Relaxed structures: Ag(111) on GeO2(0001) (quartz structure)

The metal film is strained to fit the substrate, and the learned potential PET-MAD placed it. DFT then relaxed the substrate's upper half and the film's two nearest planes, with the rest of the film rigid.

The interface (52 Ag, 36 Ge and 72 O atoms), relaxed in r2SCAN+rVV10:
160
Lattice="-4.9238 8.5282 0 -9.8475 0 0 0 0 35.8554" pbc="T T F"
O -6.959 0.789 5.5
O -2.035 0.789 5.5
O -9.421 5.053 5.5
O -4.497 5.053 5.5
O -9.351 2.244 5.597
O -4.427 2.244 5.597
O -11.813 6.509 5.597
O -6.889 6.509 5.597
O -11.84 3.699 5.665
O -6.916 3.699 5.665
O -14.302 7.963 5.665
O -9.378 7.963 5.665
Ge -8.541 0.853 6.218
Ge -3.617 0.853 6.218
Ge -8.571 3.692 6.151
Ge -3.647 3.692 6.151
Ge -11.003 5.117 6.218
Ge -6.079 5.117 6.218
Ge -11.033 7.956 6.151
Ge -6.109 7.956 6.151
O -8.588 3.722 7.902
O -3.665 3.722 7.902
O -11.05 7.986 7.902
O -6.127 7.986 7.902
O -8.482 0.937 7.98
O -3.558 0.937 7.98
O -10.943 5.201 7.98
O -6.02 5.201 7.98
Ge -9.952 4.102 8.916
Ge -5.029 4.102 8.916
Ge -12.414 8.366 8.916
Ge -7.49 8.366 8.916
O -10.998 2.77 9.336
O -6.074 2.77 9.336
O -13.46 7.034 9.336
O -8.536 7.034 9.336
O -6.797 0.345 10.434
O -1.874 0.345 10.434
O -9.259 4.609 10.434
O -4.335 4.609 10.434
Ge -6.03 1.857 10.822
Ge -1.106 1.857 10.822
Ge -8.492 6.122 10.822
Ge -3.568 6.122 10.822
O -9.293 1.641 11.302
O -4.37 1.641 11.302
O -11.755 5.905 11.302
O -6.831 5.905 11.302
O -6.832 2.592 12.193
O -1.908 2.592 12.193
O -9.293 6.856 12.193
O -4.37 6.856 12.193
Ge -8.486 2.358 12.684
Ge -3.562 2.358 12.684
Ge -10.948 6.622 12.684
Ge -6.024 6.622 12.684
O -9.038 3.914 13.248
O -4.122 3.913 13.242
O -11.5 8.179 13.245
O -6.585 8.175 13.246
O -8.691 1.284 14.057
O -3.766 1.289 14.06
O -11.151 5.55 14.058
O -6.229 5.551 14.059
Ge -10.121 4.249 14.582
Ge -5.203 4.244 14.578
Ge -12.584 8.511 14.58
Ge -7.665 8.51 14.583
O -11.048 2.828 14.989
O -6.129 2.825 14.992
O -13.505 7.086 14.986
O -8.599 7.097 15.002
O -6.894 0.423 16.086
O -1.965 0.42 16.083
O -9.358 4.691 16.089
O -4.425 4.68 16.079
Ge -6.248 1.987 16.516
Ge -1.32 1.986 16.509
Ge -3.78 6.245 16.507
Ge -8.72 6.257 16.524
O -9.728 1.666 17.458
O -4.817 1.653 17.474
O -7.255 2.974 17.544
O -2.338 2.957 17.54
O -12.197 5.919 17.467
O -7.284 5.935 17.478
O -4.8 7.223 17.528
O -9.732 7.227 17.562
Ge -9.782 1.549 19.214
Ge -4.863 1.543 19.23
Ge -12.256 5.807 19.222
Ge -7.331 5.812 19.233
Ge -7.306 2.944 19.293
Ge -2.385 2.937 19.289
Ge -9.78 7.203 19.311
Ge -4.854 7.207 19.276
O -5.677 0.115 19.806
O -0.759 0.116 19.761
O -8.166 1.532 19.834
O -3.245 1.528 19.843
O -8.141 4.375 19.789
O -3.221 4.37 19.778
O -5.711 5.802 19.84
O -10.646 5.798 19.86
O -13.1 7.15 19.948
O -10.628 2.884 19.951
O -5.703 2.884 19.963
O -8.178 7.141 19.982
Ag -5.497 0.184 23.014
Ag -2.846 0.845 22.992
Ag -10.043 1.496 23.038
Ag -7.393 2.15 23.032
Ag -4.741 2.81 23.013
Ag -2.087 3.467 23.043
Ag -9.28 4.12 22.994
Ag -6.632 4.778 23.031
Ag -3.98 5.431 23.012
Ag -11.173 6.087 23.022
Ag -8.523 6.748 23.021
Ag -5.875 7.403 23.031
Ag -13.071 8.054 23.007
Ag -1.333 0.405 25.492
Ag -8.525 1.056 25.496
Ag -5.874 1.716 25.492
Ag -3.224 2.37 25.49
Ag -10.417 3.029 25.496
Ag -7.769 3.683 25.49
Ag -5.116 4.339 25.492
Ag -12.313 4.997 25.496
Ag -9.661 5.651 25.489
Ag -7.011 6.308 25.497
Ag -4.358 6.964 25.488
Ag -11.556 7.62 25.489
Ag -8.904 8.276 25.487
Ag -7.009 0.621 27.947
Ag -4.358 1.278 27.947
Ag -1.707 1.934 27.947
Ag -8.903 2.59 27.947
Ag -6.252 3.246 27.947
Ag -3.6 3.902 27.947
Ag -10.797 4.558 27.947
Ag -8.145 5.214 27.947
Ag -5.494 5.87 27.947
Ag -12.69 6.526 27.947
Ag -10.039 7.182 27.947
Ag -7.388 7.838 27.947
Ag -14.584 8.494 27.947
Ag -5.494 0.184 30.299
Ag -2.843 0.84 30.299
Ag -10.039 1.496 30.299
Ag -7.388 2.152 30.299
Ag -4.737 2.808 30.299
Ag -2.085 3.464 30.299
Ag -9.282 4.12 30.299
Ag -6.63 4.776 30.299
Ag -3.979 5.432 30.299
Ag -11.175 6.088 30.299
Ag -8.524 6.744 30.299
Ag -5.873 7.4 30.299
Ag -13.069 8.056 30.299

The strained film alone (52 Ag atoms), relaxed in r2SCAN+rVV10:
52
Lattice="-4.9238 8.5282 0 -9.8475 0 0 0 0 35.8554" pbc="T T F"
Ag -5.497 0.184 23.014
Ag -2.846 0.845 22.992
Ag -10.043 1.496 23.038
Ag -7.393 2.15 23.032
Ag -4.741 2.81 23.013
Ag -2.087 3.467 23.043
Ag -9.28 4.12 22.994
Ag -6.632 4.778 23.031
Ag -3.98 5.431 23.012
Ag -11.173 6.087 23.022
Ag -8.523 6.748 23.021
Ag -5.875 7.403 23.031
Ag -13.071 8.054 23.007
Ag -1.333 0.405 25.492
Ag -8.525 1.056 25.496
Ag -5.874 1.716 25.492
Ag -3.224 2.37 25.49
Ag -10.417 3.029 25.496
Ag -7.769 3.683 25.49
Ag -5.116 4.339 25.492
Ag -12.313 4.997 25.496
Ag -9.661 5.651 25.489
Ag -7.011 6.308 25.497
Ag -4.358 6.964 25.488
Ag -11.556 7.62 25.489
Ag -8.904 8.276 25.487
Ag -7.009 0.621 27.947
Ag -4.358 1.278 27.947
Ag -1.707 1.934 27.947
Ag -8.903 2.59 27.947
Ag -6.252 3.246 27.947
Ag -3.6 3.902 27.947
Ag -10.797 4.558 27.947
Ag -8.145 5.214 27.947
Ag -5.494 5.87 27.947
Ag -12.69 6.526 27.947
Ag -10.039 7.182 27.947
Ag -7.388 7.838 27.947
Ag -14.584 8.494 27.947
Ag -5.494 0.184 30.299
Ag -2.843 0.84 30.299
Ag -10.039 1.496 30.299
Ag -7.388 2.152 30.299
Ag -4.737 2.808 30.299
Ag -2.085 3.464 30.299
Ag -9.282 4.12 30.299
Ag -6.63 4.776 30.299
Ag -3.979 5.432 30.299
Ag -11.175 6.088 30.299
Ag -8.524 6.744 30.299
Ag -5.873 7.4 30.299
Ag -13.069 8.056 30.299

The substrate's slab alone (36 Ge and 72 O atoms), relaxed in r2SCAN+rVV10:
108
Lattice="-4.9238 8.5282 0 -9.8475 0 0 0 0 35.8554" pbc="T T F"
O -6.959 0.789 5.5
O -2.035 0.789 5.5
O -9.421 5.053 5.5
O -4.497 5.053 5.5
O -9.351 2.244 5.597
O -4.427 2.244 5.597
O -11.813 6.509 5.597
O -6.889 6.509 5.597
O -11.84 3.699 5.665
O -6.916 3.699 5.665
O -14.302 7.963 5.665
O -9.378 7.963 5.665
Ge -8.541 0.853 6.218
Ge -3.617 0.853 6.218
Ge -8.571 3.692 6.151
Ge -3.647 3.692 6.151
Ge -11.003 5.117 6.218
Ge -6.079 5.117 6.218
Ge -11.033 7.956 6.151
Ge -6.109 7.956 6.151
O -8.588 3.722 7.902
O -3.665 3.722 7.902
O -11.05 7.986 7.902
O -6.127 7.986 7.902
O -8.482 0.937 7.98
O -3.558 0.937 7.98
O -10.943 5.201 7.98
O -6.02 5.201 7.98
Ge -9.952 4.102 8.916
Ge -5.029 4.102 8.916
Ge -12.414 8.366 8.916
Ge -7.49 8.366 8.916
O -10.998 2.77 9.336
O -6.074 2.77 9.336
O -13.46 7.034 9.336
O -8.536 7.034 9.336
O -6.797 0.345 10.434
O -1.874 0.345 10.434
O -9.259 4.609 10.434
O -4.335 4.609 10.434
Ge -6.03 1.857 10.822
Ge -1.106 1.857 10.822
Ge -8.492 6.122 10.822
Ge -3.568 6.122 10.822
O -9.293 1.641 11.302
O -4.37 1.641 11.302
O -11.755 5.905 11.302
O -6.831 5.905 11.302
O -6.832 2.592 12.193
O -1.908 2.592 12.193
O -9.293 6.856 12.193
O -4.37 6.856 12.193
Ge -8.486 2.358 12.684
Ge -3.562 2.358 12.684
Ge -10.948 6.622 12.684
Ge -6.024 6.622 12.684
O -9.038 3.921 13.228
O -4.114 3.921 13.228
O -11.5 8.185 13.228
O -6.576 8.185 13.228
O -8.694 1.288 14.056
O -3.771 1.288 14.056
O -11.156 5.552 14.056
O -6.233 5.552 14.056
Ge -10.129 4.241 14.562
Ge -5.205 4.241 14.562
Ge -12.591 8.505 14.562
Ge -7.667 8.505 14.562
O -11.048 2.812 14.946
O -6.124 2.812 14.946
O -13.51 7.076 14.946
O -8.586 7.076 14.946
O -6.885 0.406 16.061
O -1.961 0.406 16.061
O -9.347 4.67 16.061
O -4.423 4.67 16.061
Ge -6.236 1.974 16.47
Ge -1.312 1.974 16.47
Ge -8.698 6.238 16.47
Ge -3.774 6.238 16.47
O -9.717 1.66 17.41
O -4.793 1.66 17.41
O -12.179 5.924 17.41
O -7.255 5.924 17.41
O -7.247 2.967 17.482
O -2.323 2.967 17.482
O -9.709 7.231 17.482
O -4.785 7.231 17.482
Ge -9.763 1.561 19.169
Ge -4.839 1.561 19.169
Ge -7.288 2.956 19.231
Ge -2.364 2.956 19.231
Ge -12.225 5.825 19.169
Ge -7.301 5.825 19.169
Ge -9.749 7.22 19.231
Ge -4.826 7.22 19.231
O -5.647 0.127 19.721
O -0.724 0.127 19.721
O -8.109 4.391 19.721
O -3.185 4.391 19.721
O -8.151 1.556 19.785
O -3.227 1.556 19.785
O -10.613 5.82 19.785
O -5.689 5.82 19.785
O -10.611 2.896 19.889
O -5.687 2.896 19.889
O -13.073 7.16 19.889
O -8.149 7.16 19.889

The strained film alone (52 Ag atoms), relaxed in r2SCAN+rVV10:
52
Lattice="-4.9238 8.5282 0 -9.8475 0 0 0 0 35.8554" pbc="T T F"
Ag -5.482 0.196 21.846
Ag -2.831 0.852 21.846
Ag -10.027 1.508 21.846
Ag -7.376 2.164 21.846
Ag -4.725 2.82 21.846
Ag -2.073 3.476 21.846
Ag -9.27 4.132 21.846
Ag -6.618 4.788 21.846
Ag -3.967 5.444 21.846
Ag -11.163 6.1 21.846
Ag -8.512 6.756 21.846
Ag -5.861 7.412 21.846
Ag -13.057 8.068 21.846
Ag -1.315 0.414 24.343
Ag -8.511 1.07 24.343
Ag -5.86 1.727 24.343
Ag -3.208 2.383 24.343
Ag -10.405 3.039 24.343
Ag -7.753 3.694 24.343
Ag -5.102 4.351 24.343
Ag -12.298 5.007 24.343
Ag -9.647 5.663 24.343
Ag -6.996 6.319 24.343
Ag -4.345 6.975 24.343
Ag -11.541 7.631 24.343
Ag -8.89 8.287 24.343
Ag -6.994 0.632 26.823
Ag -4.343 1.288 26.823
Ag -1.691 1.944 26.823
Ag -8.888 2.6 26.823
Ag -6.236 3.256 26.823
Ag -3.585 3.912 26.823
Ag -10.781 4.568 26.823
Ag -8.13 5.224 26.823
Ag -5.479 5.88 26.823
Ag -12.675 6.536 26.823
Ag -10.024 7.192 26.823
Ag -7.373 7.848 26.823
Ag -14.569 8.504 26.823
Ag -5.479 0.195 29.176
Ag -2.828 0.851 29.176
Ag -10.024 1.507 29.176
Ag -7.373 2.163 29.176
Ag -4.721 2.819 29.176
Ag -2.07 3.475 29.176
Ag -9.266 4.131 29.176
Ag -6.615 4.787 29.176
Ag -3.964 5.443 29.176
Ag -11.16 6.099 29.176
Ag -8.509 6.755 29.176
Ag -5.858 7.411 29.176
Ag -13.054 8.067 29.176
